Relaxed point defects in ThZnSbN (P4/nmm)

Each is one defect in a periodic cell, named by the atoms that it adds and removes. Nearby atoms may have rearranged, and its site needn't be the most stable one. Unless it was free, the lattice is the bulk crystal's, which may come from another functional.

Th in place of one Sb atom (N16Sb15Th17Zn16, charge +2, atomic moments summing to 0.7 μB), loosely relaxed in r2SCAN+rVV10:
64
Lattice="-8.3371 -8.3371 0 8.3371 -8.3371 0 0 -8.3371 9.589" pbc="T T T"
N -1.051 -15.632 0.021
N -3.138 -13.549 0.029
N 1.04 -13.529 0.005
N -5.217 -11.483 0.035
N 3.12 -11.446 0.035
N 5.199 -9.379 0.031
N 1.041 -1.062 0.006
N -1.086 -11.516 0.088
N -3.204 -9.426 0.112
N -3.203 -5.165 0.112
N -1.086 -3.076 0.089
Th 1.042 -15.633 1.137
Th 1.038 -11.446 1.093
Th -3.151 -7.295 1.139
Th 1.014 -7.295 1.124
Th 5.178 -7.295 1.104
Th 1.037 -3.146 1.094
Th -3.191 -11.526 1.246
Th 5.146 -11.403 1.247
Sb -1.005 -17.725 3.02
Sb -1.006 -13.538 3.02
Sb -1.013 -9.38 3.006
Sb -1.012 -5.21 3.015
Sb -5.227 -13.598 3.081
Sb 3.108 -13.642 3.102
Sb -5.233 -9.292 3.101
Sb 3.115 -9.327 3.082
Zn -3.052 -17.67 4.746
Zn -0.653 -15.63 4.711
Zn -3.057 -13.58 4.744
Zn 5.225 -13.61 4.734
Zn -1.051 -11.481 4.742
Zn 3.053 -11.496 4.726
Zn -5.281 -11.436 4.736
Zn 7.3 -11.443 4.746
Zn -3.114 -9.317 4.721
Zn -0.923 -7.298 4.728
Zn -7.311 -13.509 4.773
Zn 1.024 -9.413 4.758
Zn 1.122 -17.485 4.864
Zn -5.012 -15.628 4.862
Zn 1.122 -13.777 4.864
Zn 2.932 -15.632 5.281
Sb -3.165 -11.457 6.431
Sb 5.172 -11.466 6.426
Sb 1.001 -19.675 6.488
Sb -2.778 -15.627 6.511
Sb 5.383 -15.637 6.497
Sb 0.995 -11.582 6.479
Sb 1.18 -7.297 6.49
Th 0.73 -15.632 7.477
Th 3.242 -17.799 8.404
Th 3.241 -13.465 8.402
Th -1.046 -21.907 8.502
Th -1.262 -17.91 8.535
Th -5.228 -17.725 8.503
Th -5.228 -13.541 8.504
Th -1.262 -13.355 8.535
Th -1.046 -9.359 8.504
N 0.997 -17.64 9.331
N 0.997 -13.625 9.33
N 3.054 -15.632 9.382
N -1.031 -15.633 9.475
N -5.201 -15.633 9.581

Th in place of one Sb atom (N16Sb15Th17Zn16, charge +4, atomic moments summing to 0.6 μB), loosely relaxed in r2SCAN+rVV10:
64
Lattice="-8.3371 -8.3371 0 8.3371 -8.3371 0 0 -8.3371 9.589" pbc="T T T"
N -1.046 -15.63 0.012
N -3.132 -13.551 0.04
N -5.204 -11.481 0.037
N 3.138 -11.443 0.026
N 5.214 -9.376 0.041
N -1.083 -11.53 0.085
N -3.176 -9.432 0.096
N -3.166 -5.157 0.083
N -1.078 -3.062 0.087
Th 1.054 -15.629 1.111
Th 1.048 -11.47 1.077
Th -3.131 -7.29 1.098
Th 1.041 -7.282 1.145
Th 5.185 -7.293 1.105
Th 1.046 -3.126 1.099
Th 5.164 -11.406 1.249
Th -3.184 -11.531 1.253
Sb -1.009 -9.368 2.981
Sb -1.007 -5.217 2.998
Sb -0.96 -17.721 3.055
Sb -5.22 -13.599 3.08
Sb 3.075 -13.63 3.086
Sb -0.948 -13.536 3.056
Sb -5.253 -9.299 3.09
Sb 3.115 -9.332 3.066
Zn -3.062 -17.674 4.727
Zn -0.687 -15.629 4.705
Zn -3.055 -13.588 4.728
Zn 5.221 -13.607 4.677
Zn 3.048 -11.487 4.727
Zn -5.276 -11.439 4.742
Zn -1.021 -11.448 4.746
Zn 1.021 -9.404 4.743
Zn -3.107 -9.322 4.687
Zn -0.988 -7.298 4.728
Zn 7.313 -11.465 4.762
Zn 1.026 -5.175 4.762
Zn 1.096 -17.526 4.894
Zn -5.054 -15.643 4.851
Zn 1.103 -13.743 4.931
Zn 2.878 -15.63 5.05
Sb 5.17 -11.485 6.4
Sb -3.145 -11.446 6.404
Sb 1.023 -19.716 6.505
Sb -2.792 -15.63 6.509
Sb 5.231 -15.635 6.469
Sb 1.016 -11.527 6.502
Sb 1.13 -7.295 6.483
Th 0.655 -15.682 7.569
Th 3.273 -17.811 8.41
Th 3.244 -13.454 8.421
Th -1.053 -21.921 8.483
Th -1.285 -17.983 8.495
Th -5.224 -17.729 8.483
Th -5.215 -13.538 8.476
Th -1.246 -13.294 8.5
Th -1.043 -9.347 8.486
N 1.004 -17.609 9.241
N 1.007 -13.624 9.326
N -0.985 -15.628 9.351
N 3.052 -15.629 9.391
N 1.05 -21.863 9.569
N -5.173 -15.628 9.559
N 1.05 -9.395 9.579

Th in place of one Sb atom (N16Sb15Th17Zn16, charge -2, atomic moments summing to 0.5 μB), loosely relaxed in r2SCAN+rVV10:
64
Lattice="-8.3371 -8.3371 0 8.3371 -8.3371 0 0 -8.3371 9.589" pbc="T T T"
N -3.091 -13.561 0.041
N -1.029 -11.481 0.014
N 3.125 -11.496 0.025
N -5.213 -11.428 0.027
N 5.246 -9.364 0.04
N -1.029 -3.106 0.015
N 1.043 -9.359 0.129
N -1.024 -7.294 0.134
N 3.127 -7.294 0.132
N 1.042 -5.228 0.13
Th 1.043 -15.63 1.098
Th 5.212 -11.481 1.138
Th -3.124 -11.443 1.139
Th -3.177 -7.294 1.134
Th 1.044 -11.498 1.157
Th 5.254 -7.294 1.176
Th 1.043 -3.088 1.158
Th 1.036 -7.294 1.278
Sb -1.169 -17.848 2.898
Sb -1.159 -13.419 2.892
Sb 3.241 -13.446 2.871
Sb -5.097 -9.477 2.873
Sb -5.257 -13.484 3.229
Sb 3.087 -9.45 3.231
Sb -1.029 -9.407 3.211
Sb -1.027 -5.185 3.213
Zn 1.028 -17.46 4.336
Zn 1.035 -13.802 4.338
Zn -0.828 -15.633 4.394
Zn 2.897 -15.63 4.36
Zn -3.059 -17.733 4.829
Zn -5.192 -15.638 4.82
Zn 5.131 -13.557 4.812
Zn -3.058 -13.535 4.806
Zn -3.208 -9.374 4.819
Zn -0.999 -19.72 4.876
Zn 3.133 -11.593 4.871
Zn -0.995 -11.545 4.87
Zn -5.202 -11.337 4.863
Zn -1.125 -7.299 4.851
Zn -7.303 -13.282 5.143
Zn 1.036 -9.65 5.141
Sb 1.073 -19.193 6.5
Sb -2.731 -15.628 6.457
Sb 4.743 -15.631 6.468
Sb 1.069 -12.069 6.504
Sb 1.019 -7.298 6.507
Th 1.069 -15.631 6.594
Sb -3.102 -11.454 6.564
Sb 5.233 -11.483 6.571
Th -5.218 -17.723 8.441
Th -5.218 -13.539 8.44
Th -1.038 -21.875 8.462
Th -1.038 -9.386 8.462
Th -1.045 -17.722 8.599
Th 3.155 -17.734 8.617
Th -1.045 -13.54 8.601
Th 3.155 -13.527 8.619
N -5.217 -15.631 9.546
N 1.038 -21.885 9.553
N -3.161 -17.705 9.572
N 7.302 -15.631 9.571
N -3.162 -13.557 9.573
N 1.038 -9.376 9.554

Th in place of one Zn atom (N16Sb16Th17Zn15, charge +2), loosely relaxed in r2SCAN+rVV10:
64
Lattice="-8.3371 -8.3371 0 8.3371 -8.3371 0 0 -8.3371 9.589" pbc="T T T"
N -1.027 -15.629 0.03
N 1.059 -13.548 0.01
N -7.278 -9.372 0.009
N -3.154 -9.376 0.021
N -5.211 -7.291 0.012
N -1.054 -7.291 0.049
N -3.155 -5.207 0.021
Th 1.03 -15.629 1.102
Th -3.138 -11.495 1.084
Th 1.044 -11.425 1.084
Th 5.2 -11.426 1.085
Th -3.131 -7.291 1.108
Th 1.047 -7.292 1.12
Th 5.194 -7.292 1.115
Th 1.043 -3.156 1.085
Sb -1.061 -17.742 3.012
Sb -1.066 -13.512 3.011
Sb 3.099 -13.225 3.047
Sb -5.227 -9.698 3.047
Sb -1.03 -9.404 2.994
Sb -1.031 -5.175 2.998
Sb -5.215 -13.528 3.103
Sb 3.129 -9.395 3.099
Zn -1.171 -15.628 4.635
Zn -0.903 -7.292 4.614
Th 3.119 -15.631 4.731
Zn 0.906 -17.867 4.805
Zn -3.108 -13.535 4.786
Zn 0.891 -13.407 4.812
Zn 5.345 -13.398 4.779
Zn 7.3 -11.465 4.772
Zn -1.034 -11.45 4.766
Zn -2.985 -9.523 4.782
Zn 1.028 -9.392 4.77
Zn 5.231 -9.396 4.792
Zn 3.133 -7.292 4.778
Zn 1.023 -5.199 4.784
Zn -5.195 -11.617 5.054
Zn 3.143 -11.309 5.053
Sb -3.114 -15.631 6.504
Sb 5.439 -15.631 6.54
Sb 1.039 -7.299 6.493
Sb 0.984 -19.826 6.583
Sb 0.834 -15.635 6.574
Sb -3.035 -11.481 6.585
Sb 5.3 -11.451 6.591
Sb 0.983 -11.437 6.582
Th -1.014 -21.884 8.483
Th -5.214 -17.702 8.462
Th -1.07 -17.697 8.488
Th 3.128 -17.707 8.458
Th -5.215 -13.554 8.462
Th -1.071 -13.56 8.488
Th 3.127 -13.552 8.459
Th -1.015 -9.375 8.483
N 3.13 -19.784 9.537
N 3.128 -11.474 9.536
N -1.04 -19.796 9.585
N 1.037 -17.687 9.559
N 5.202 -17.689 9.561
N 3.129 -15.63 9.583
N 1.037 -13.57 9.56
N 5.202 -13.57 9.56
N -1.04 -11.462 9.585

Th in place of one Zn atom (N16Sb16Th17Zn15, charge +1, atomic moments summing to 0.6 μB), loosely relaxed in r2SCAN+rVV10:
64
Lattice="-8.3371 -8.3371 0 8.3371 -8.3371 0 0 -8.3371 9.589" pbc="T T T"
N -1.022 -15.629 0.048
N -7.269 -9.377 0.037
N 5.205 -9.366 0.015
N -5.213 -7.289 0
N 3.134 -7.293 0.003
N -3.16 -5.208 0.031
N -1.036 -3.132 0.03
N -1.057 -7.291 0.053
Th 1.035 -15.608 1.112
Th -3.126 -11.49 1.064
Th 1.024 -11.425 1.051
Th 5.191 -11.436 1.109
Th -3.139 -7.302 1.108
Th 1.045 -7.296 1.118
Th 5.201 -7.291 1.122
Th 1.053 -3.159 1.109
Sb -1.04 -17.735 3.041
Sb -1.109 -13.512 3.01
Sb 2.954 -13.222 2.95
Sb -5.136 -9.629 3.021
Sb -1.018 -9.408 3.001
Sb -1.063 -5.208 3.028
Sb -5.225 -13.52 3.096
Sb 3.129 -9.362 3.082
Zn -1.153 -15.613 4.675
Th 3.199 -15.559 4.744
Zn -0.937 -7.314 4.683
Zn 0.982 -17.815 4.786
Zn -5.205 -15.619 4.779
Zn -3.135 -13.556 4.805
Zn 0.879 -13.394 4.785
Zn 5.271 -13.437 4.775
Zn -1.041 -11.458 4.777
Zn 7.303 -11.478 4.786
Zn -2.975 -9.537 4.808
Zn 1.038 -9.372 4.775
Zn 5.231 -9.403 4.787
Zn 1.015 -5.196 4.787
Zn 3.137 -11.349 4.945
Zn -5.184 -11.577 4.989
Sb -3.124 -15.647 6.511
Sb 1.062 -7.293 6.504
Sb 1.009 -19.801 6.559
Sb 5.472 -15.78 6.646
Sb 0.867 -15.565 6.578
Sb -3.048 -11.509 6.588
Sb 5.263 -11.471 6.563
Sb 0.999 -11.425 6.568
Th -1.02 -21.905 8.459
Th -5.22 -17.712 8.461
Th -1.073 -17.687 8.466
Th 3.148 -17.703 8.459
Th -1.064 -13.555 8.508
Th 3.12 -13.557 8.457
Th -5.213 -13.546 8.455
Th -1.016 -9.386 8.521
N -1.047 -19.795 9.54
N 3.129 -19.78 9.535
N 1.033 -17.677 9.535
N 5.202 -13.575 9.549
N 3.13 -11.482 9.543
N 1.045 -21.885 9.564
N -3.155 -17.713 9.585
N 1.038 -13.567 9.583

Zn in place of one N atom (N15Sb16Th16Zn17, charge +1), loosely relaxed in r2SCAN+rVV10:
64
Lattice="-8.3371 -8.3371 0 8.3371 -8.3371 0 0 -8.3371 9.589" pbc="T T T"
N 1.051 -13.58 0
N -7.285 -9.343 0
N -3.176 -9.318 0.008
N -0.975 -7.293 0.048
N 7.243 -7.293 0.006
N -3.177 -5.267 0.008
N -1.045 -3.138 -0.001
Zn -5.073 -7.3 0.123
Th -3.134 -11.453 1.116
Th 1.045 -11.455 1.106
Th 5.202 -11.47 1.116
Th 1.113 -7.293 1.135
Th 5.174 -7.293 1.126
Th 1.045 -3.131 1.107
Th 0.785 -15.63 1.25
Th -2.741 -7.293 1.433
Sb 3.107 -13.608 2.855
Sb -5.231 -9.317 2.857
Sb -1.102 -17.698 3.123
Sb -1.108 -13.563 3.119
Sb -5.21 -13.526 3.125
Sb -0.938 -9.43 3.098
Sb 3.128 -9.391 3.116
Sb -0.94 -5.151 3.1
Zn 5.152 -13.564 4.627
Zn -3.18 -9.362 4.627
Zn 1.111 -17.691 4.685
Zn 3.145 -15.633 4.701
Zn 1.11 -13.573 4.672
Zn 3.114 -11.59 4.729
Zn -5.222 -11.326 4.737
Zn -1.026 -19.769 4.823
Zn -5.22 -15.631 4.848
Zn -1.028 -11.49 4.812
Zn -0.928 -7.29 4.841
Zn -3.173 -17.649 4.898
Zn -1.183 -15.628 4.908
Zn -7.243 -13.572 4.906
Zn -3.174 -13.611 4.907
Zn 1.097 -9.353 4.896
Sb 1.054 -15.628 6.44
Sb 5.227 -15.633 6.424
Sb 1.034 -19.747 6.527
Sb 1.03 -11.516 6.517
Sb 5.22 -11.522 6.479
Sb -3.111 -11.399 6.482
Sb 1.085 -7.297 6.648
Sb -3.213 -15.633 6.706
Th -5.217 -17.973 8.264
Th -5.215 -13.294 8.27
Th 3.136 -17.682 8.429
Th 3.136 -13.58 8.429
Th -1.049 -21.87 8.462
Th -1.039 -17.704 8.475
Th -1.039 -13.556 8.476
Th -1.048 -9.389 8.463
N -1.045 -19.785 9.588
N 3.128 -19.767 9.552
N 1.051 -17.706 9.572
N 5.201 -17.719 9.583
N 3.146 -15.63 9.57
N 1.051 -13.554 9.572
N 5.201 -13.541 9.584
N 3.128 -11.494 9.552

Zn in place of one N atom (N15Sb16Th16Zn17, charge +3), loosely relaxed in r2SCAN+rVV10:
64
Lattice="-8.3371 -8.3371 0 8.3371 -8.3371 0 0 -8.3371 9.589" pbc="T T T"
N 1.128 -13.719 0.012
N -3.113 -13.568 0.011
N -0.99 -11.506 0.009
N 3.157 -11.426 0.001
N 1.05 -9.39 0.029
N 5.224 -9.359 0.009
N -7.209 -9.207 0.014
N -1.031 -7.295 0.025
N 3.124 -7.295 0.04
N 1.05 -5.2 0.03
N 3.158 -3.164 0.002
N -0.989 -3.085 0.008
N -1.04 -15.632 0.144
Th -3.087 -11.503 1.141
Th 1.077 -11.495 1.112
Th 5.25 -11.424 1.139
Th -3.012 -7.294 1.097
Th 1.077 -3.094 1.113
Th 1.053 -7.295 1.163
Th 5.179 -7.295 1.182
Th 0.811 -15.631 1.502
Sb 3.126 -13.576 3.021
Sb -1.084 -9.424 3.007
Sb -5.201 -9.347 3.022
Sb -1.082 -5.167 3.001
Sb -5.174 -13.509 3.056
Sb 3.167 -9.424 3.056
Sb -1.106 -17.721 3.151
Sb -1.1 -13.54 3.162
Zn -1.267 -7.295 4.633
Zn -7.293 -13.424 4.672
Zn 1.047 -9.506 4.67
Zn 3.184 -7.303 4.736
Zn -1.011 -19.833 4.804
Zn 1.07 -17.696 4.765
Zn 3.098 -15.626 4.82
Zn 1.069 -13.568 4.789
Zn 5.187 -13.573 4.752
Zn 3.165 -11.507 4.806
Zn -5.169 -11.42 4.804
Zn -1.006 -11.426 4.818
Zn -3.151 -9.351 4.772
Zn -3.177 -17.704 4.901
Zn -1.147 -15.639 4.928
Zn -3.183 -13.568 4.892
Sb 0.921 -7.297 6.192
Sb 1.069 -19.778 6.513
Sb 1.021 -15.637 6.533
Sb 5.191 -15.627 6.53
Sb 1.073 -11.48 6.522
Sb 5.283 -11.535 6.521
Sb -3.055 -11.399 6.522
Sb -3.224 -15.633 6.635
Th -5.063 -18.012 8.307
Th -5.065 -13.252 8.305
Th -1.021 -21.932 8.517
Th -0.984 -17.742 8.479
Th 3.143 -17.664 8.476
Th 3.143 -13.6 8.478
Th -0.983 -13.522 8.478
Th -1.021 -9.331 8.517
Zn -6.514 -15.632 8.562
N -3.156 -17.7 9.555
N -3.157 -13.564 9.553

Zn in place of one N atom (N15Sb16Th16Zn17, charge +2, atomic moments summing to 0.5 μB), loosely relaxed in r2SCAN+rVV10:
64
Lattice="-8.3371 -8.3371 0 8.3371 -8.3371 0 0 -8.3371 9.589" pbc="T T T"
N -3.185 -9.315 0.006
N 7.253 -7.293 0.007
N -3.184 -5.271 0.007
Zn -5.071 -7.301 0.097
N -0.98 -7.294 0.059
Th -3.132 -11.457 1.113
Th 1.044 -11.453 1.109
Th 5.205 -11.466 1.113
Th 1.119 -7.293 1.141
Th 5.175 -7.293 1.126
Th 1.044 -3.132 1.108
Th 0.772 -15.63 1.266
Th -2.737 -7.292 1.431
Sb 3.116 -13.599 2.896
Sb -5.223 -9.323 2.895
Sb -1.111 -17.695 3.119
Sb -1.111 -13.565 3.117
Sb -5.201 -13.534 3.105
Sb -0.956 -9.426 3.107
Sb 3.131 -9.389 3.104
Sb -0.954 -5.155 3.101
Zn 1.099 -17.679 4.683
Zn 3.139 -15.629 4.729
Zn 1.097 -13.587 4.681
Zn 5.168 -13.567 4.66
Zn 3.115 -11.567 4.735
Zn -5.218 -11.357 4.728
Zn -3.176 -9.357 4.663
Zn -1.029 -19.766 4.82
Zn -5.214 -15.63 4.838
Zn -1.035 -11.493 4.817
Zn -0.947 -7.289 4.845
Zn -3.175 -17.648 4.89
Zn -1.164 -15.63 4.911
Zn -7.24 -13.566 4.87
Zn -3.17 -13.611 4.894
Zn 1.097 -9.358 4.876
Sb 5.228 -15.63 6.445
Sb 1.045 -19.74 6.5
Sb 1.047 -15.633 6.458
Sb 1.036 -11.526 6.5
Sb 5.217 -11.514 6.477
Sb -3.123 -11.409 6.478
Sb 1.086 -7.293 6.625
Sb -3.218 -15.632 6.701
Th -5.218 -17.991 8.263
Th -5.217 -13.275 8.271
Th 3.134 -17.675 8.431
Th 3.134 -13.587 8.431
Th -1.049 -21.874 8.455
Th -1.039 -17.701 8.476
Th -1.039 -13.56 8.477
Th -1.048 -9.386 8.455
N 3.129 -19.762 9.548
N 3.129 -11.499 9.548
N 1.065 -21.922 9.586
N -1.043 -19.787 9.582
N -7.271 -17.675 9.584
N 1.048 -17.708 9.578
N 5.206 -17.717 9.576
N 3.144 -15.631 9.575
N 1.049 -13.553 9.579
N 5.206 -13.543 9.577
N -1.042 -11.472 9.581

Zn in place of one Sb atom (N16Sb15Th16Zn17, charge +1), relaxed in r2SCAN+rVV10:
64
Lattice="-8.3371 -8.3371 0 8.3371 -8.3371 0 0 -8.3371 9.589" pbc="T T T"
N -1.027 -15.631 0.004
N 1.047 -13.544 0.007
N -7.289 -9.382 0.006
N -3.133 -9.384 0.015
N -3.132 -5.206 0.013
Th 1.039 -7.295 1.025
Th 1.038 -15.632 1.123
Th -3.129 -11.482 1.106
Th 1.043 -11.451 1.089
Th 5.208 -11.445 1.107
Th -3.129 -7.294 1.095
Th 5.21 -7.294 1.104
Th 1.043 -3.138 1.089
Sb -5.23 -13.546 3.022
Sb -1.08 -9.381 3.003
Sb 3.108 -9.379 3.022
Sb -1.077 -5.202 3.007
Sb -1.075 -17.683 3.084
Sb -1.064 -13.583 3.084
Sb -5.322 -9.268 3.242
Sb 3.017 -13.663 3.252
Zn 1.018 -9.384 4.677
Zn -0.987 -7.29 4.715
Zn 1.021 -5.195 4.688
Zn -5.167 -15.631 4.766
Zn -3.148 -13.559 4.766
Zn 5.232 -13.574 4.794
Zn -5.201 -11.482 4.785
Zn -1.05 -11.467 4.756
Zn 7.288 -11.457 4.763
Zn 3.116 -11.444 4.784
Zn 5.183 -9.366 4.78
Zn -3.108 -9.345 4.781
Zn 0.883 -17.604 4.943
Zn 0.884 -13.667 4.964
Zn -0.856 -15.635 5.066
Zn 3.189 -15.636 5.149
Sb 1.039 -19.805 6.491
Sb -3.124 -15.629 6.52
Sb -3.118 -11.458 6.498
Sb 1.03 -11.45 6.491
Sb 5.211 -11.465 6.5
Sb 1.079 -7.295 6.454
Zn 1.191 -15.644 6.56
Sb 5.4 -15.634 6.563
Th -1.071 -17.74 8.432
Th 3.159 -17.713 8.429
Th 3.158 -13.551 8.427
Th -1.07 -13.524 8.431
Th -1.03 -21.888 8.478
Th -5.203 -17.716 8.476
Th -5.204 -13.549 8.475
Th -1.029 -9.376 8.479
N 1.036 -17.714 9.506
N -1.044 -15.632 9.49
N 3.146 -15.631 9.543
N 1.037 -13.55 9.506
N -1.042 -19.794 9.577
N 3.132 -19.8 9.579
N 5.213 -17.721 9.58
N -5.204 -15.632 9.585
N 5.213 -13.543 9.578
N -1.043 -11.47 9.577
N 3.132 -11.465 9.58

Zn in place of one Sb atom (N16Sb15Th16Zn17, charge -1), loosely relaxed in r2SCAN+rVV10:
64
Lattice="-8.3371 -8.3371 0 8.3371 -8.3371 0 0 -8.3371 9.589" pbc="T T T"
N 1.038 -9.39 0.027
N -1.056 -7.294 0.032
N 3.152 -7.293 0.044
N 1.04 -5.201 0.026
Th 1.039 -15.633 1.103
Th -3.132 -11.459 1.09
Th 1.037 -11.469 1.117
Th 5.204 -11.47 1.085
Th -3.158 -7.297 1.117
Th 1.042 -7.296 1.099
Th 5.235 -7.294 1.118
Th 1.04 -3.121 1.119
Sb -5.201 -13.533 3.045
Sb -1.053 -17.664 3.08
Sb -1.053 -13.597 3.076
Sb 3.133 -13.581 3.061
Sb -1.074 -9.381 3.058
Sb 3.137 -9.39 3.05
Sb -5.202 -9.341 3.063
Sb -1.085 -5.204 3.058
Zn 1.04 -9.418 4.706
Zn 1.032 -5.173 4.701
Zn -3.109 -17.689 4.785
Zn 1.047 -17.423 4.801
Zn 1.047 -13.84 4.797
Zn -3.107 -13.572 4.786
Zn 5.174 -13.578 4.803
Zn -1.054 -11.499 4.761
Zn 3.151 -11.498 4.765
Zn -5.187 -11.428 4.757
Zn 7.282 -11.428 4.768
Zn -3.153 -9.355 4.797
Zn -1.066 -7.29 4.789
Zn 3.149 -7.287 4.753
Zn 2.933 -15.627 5.105
Zn -0.833 -15.625 5.162
Sb 1.058 -19.677 6.439
Sb 1.053 -11.591 6.437
Sb 1.058 -7.294 6.446
Sb -3.18 -15.632 6.524
Sb 5.255 -15.635 6.537
Sb -3.118 -11.467 6.513
Sb 5.219 -11.462 6.516
Zn 1.072 -15.633 6.767
Th -1.04 -21.88 8.45
Th -5.209 -17.721 8.448
Th -5.205 -13.541 8.446
Th -1.024 -17.675 8.458
Th 3.115 -17.676 8.459
Th -1.021 -13.588 8.455
Th 3.117 -13.587 8.454
Th -1.042 -9.387 8.45
N 1.037 -21.883 9.569
N -1.033 -19.796 9.559
N 3.123 -19.796 9.562
N -3.143 -17.715 9.559
N 5.216 -17.717 9.572
N -5.218 -15.631 9.561
N 7.31 -15.632 9.559
N -3.141 -13.552 9.559
N 5.217 -13.546 9.569
N -1.031 -11.47 9.562
N 3.125 -11.468 9.563
N 1.034 -9.383 9.571

Zn in place of one Sb atom (N16Sb15Th16Zn17, charge -3), loosely relaxed in r2SCAN+rVV10:
64
Lattice="-8.3371 -8.3371 0 8.3371 -8.3371 0 0 -8.3371 9.589" pbc="T T T"
N 1.036 -9.394 0.01
N -1.058 -7.291 0.017
N 3.15 -7.293 0.023
N 1.038 -5.194 0.01
Th 1.041 -15.631 1.133
Th -3.131 -11.461 1.078
Th 1.038 -11.476 1.107
Th 5.205 -11.463 1.075
Th -3.147 -7.296 1.113
Th 1.04 -7.295 1.071
Th 5.225 -7.292 1.112
Th 1.041 -3.111 1.11
Sb -5.217 -13.546 3.045
Sb -1.054 -9.375 3.041
Sb 3.114 -9.372 3.044
Sb -1.05 -5.209 3.04
Sb -1.008 -17.696 3.068
Sb -1.009 -13.556 3.064
Sb 3.094 -13.548 3.051
Sb -5.249 -9.372 3.054
Zn -3.087 -17.688 4.719
Zn -3.078 -13.585 4.724
Zn 5.165 -13.58 4.723
Zn -3.18 -9.355 4.728
Zn 1.032 -9.389 4.745
Zn 1.038 -5.213 4.745
Zn -0.992 -19.768 4.764
Zn -0.998 -11.491 4.762
Zn 3.097 -11.493 4.761
Zn -5.238 -11.429 4.767
Zn -1.058 -7.293 4.766
Zn 3.12 -7.29 4.772
Zn 1.051 -17.471 5.091
Zn 2.86 -15.628 5.134
Zn 1.042 -13.799 5.079
Zn -0.775 -15.639 5.17
Sb 1.057 -19.849 6.519
Sb -3.165 -15.637 6.491
Sb 5.24 -15.634 6.486
Sb -3.11 -11.469 6.469
Sb 5.228 -11.466 6.465
Sb 1.056 -11.426 6.513
Sb 1.035 -7.301 6.483
Zn 1.059 -15.63 6.812
Th -1.039 -21.888 8.444
Th -5.208 -17.714 8.444
Th -1.005 -17.673 8.421
Th 3.094 -17.677 8.418
Th -1.003 -13.586 8.416
Th 3.097 -13.584 8.416
Th -5.205 -13.547 8.444
Th -1.042 -9.377 8.446
N -1.034 -19.797 9.543
N 3.127 -19.797 9.544
N -3.132 -17.707 9.546
N 5.202 -17.706 9.548
N -3.13 -13.556 9.547
N 5.205 -13.554 9.546
N -1.032 -11.466 9.548
N 3.128 -11.465 9.545
N -1.03 -23.968 9.582
N 1.039 -21.891 9.57
N -5.211 -15.63 9.576
N 1.037 -9.372 9.57

Zn in place of one Sb atom (N16Sb15Th16Zn17, charge -2, atomic moments summing to 0.5 μB), relaxed in r2SCAN+rVV10:
64
Lattice="-8.3371 -8.3371 0 8.3371 -8.3371 0 0 -8.3371 9.589" pbc="T T T"
N 1.037 -9.391 0.013
N -1.057 -7.295 0.019
N 3.15 -7.295 0.028
N 1.037 -5.199 0.013
Th 1.037 -15.632 1.113
Th -3.132 -11.462 1.071
Th 1.038 -11.471 1.102
Th 5.204 -11.465 1.07
Th -3.152 -7.295 1.11
Th 1.041 -7.295 1.083
Th 5.228 -7.295 1.109
Th 1.038 -3.119 1.102
Sb -5.203 -13.539 3.041
Sb -1.066 -9.381 3.046
Sb 3.126 -9.386 3.039
Sb -1.063 -5.209 3.037
Sb -1.022 -17.681 3.077
Sb -1.024 -13.573 3.083
Sb 3.106 -13.563 3.063
Sb -5.235 -9.364 3.066
Zn -3.1 -17.693 4.746
Zn 1.038 -9.399 4.723
Zn 1.037 -5.19 4.715
Zn -1.023 -19.772 4.754
Zn -3.094 -13.579 4.762
Zn 5.178 -13.574 4.754
Zn -1.026 -11.488 4.775
Zn 3.125 -11.491 4.765
Zn -5.217 -11.436 4.769
Zn -3.168 -9.356 4.761
Zn -1.054 -7.293 4.77
Zn 3.135 -7.292 4.753
Zn 1.046 -17.435 4.946
Zn 1.049 -13.819 4.949
Zn 2.905 -15.626 5.13
Zn -0.808 -15.629 5.187
Sb 1.049 -19.774 6.477
Sb -3.179 -15.64 6.511
Sb 5.258 -15.633 6.51
Sb -3.119 -11.467 6.496
Sb 1.056 -11.489 6.482
Sb 5.225 -11.464 6.488
Sb 1.05 -7.294 6.463
Zn 1.069 -15.628 6.79
Th -1.017 -17.68 8.441
Th 3.107 -17.681 8.441
Th -1.017 -13.584 8.441
Th 3.108 -13.583 8.44
Th -1.041 -21.88 8.457
Th -5.207 -17.719 8.453
Th -5.207 -13.546 8.453
Th -1.041 -9.384 8.457
N 1.036 -21.888 9.571
N -1.033 -19.796 9.554
N 3.125 -19.798 9.553
N -3.137 -17.71 9.556
N 5.209 -17.711 9.558
N -5.216 -15.632 9.573
N 7.307 -15.632 9.569
N -3.138 -13.554 9.555
N 5.21 -13.552 9.558
N -1.033 -11.468 9.554
N 3.125 -11.466 9.553
N 1.036 -9.376 9.571
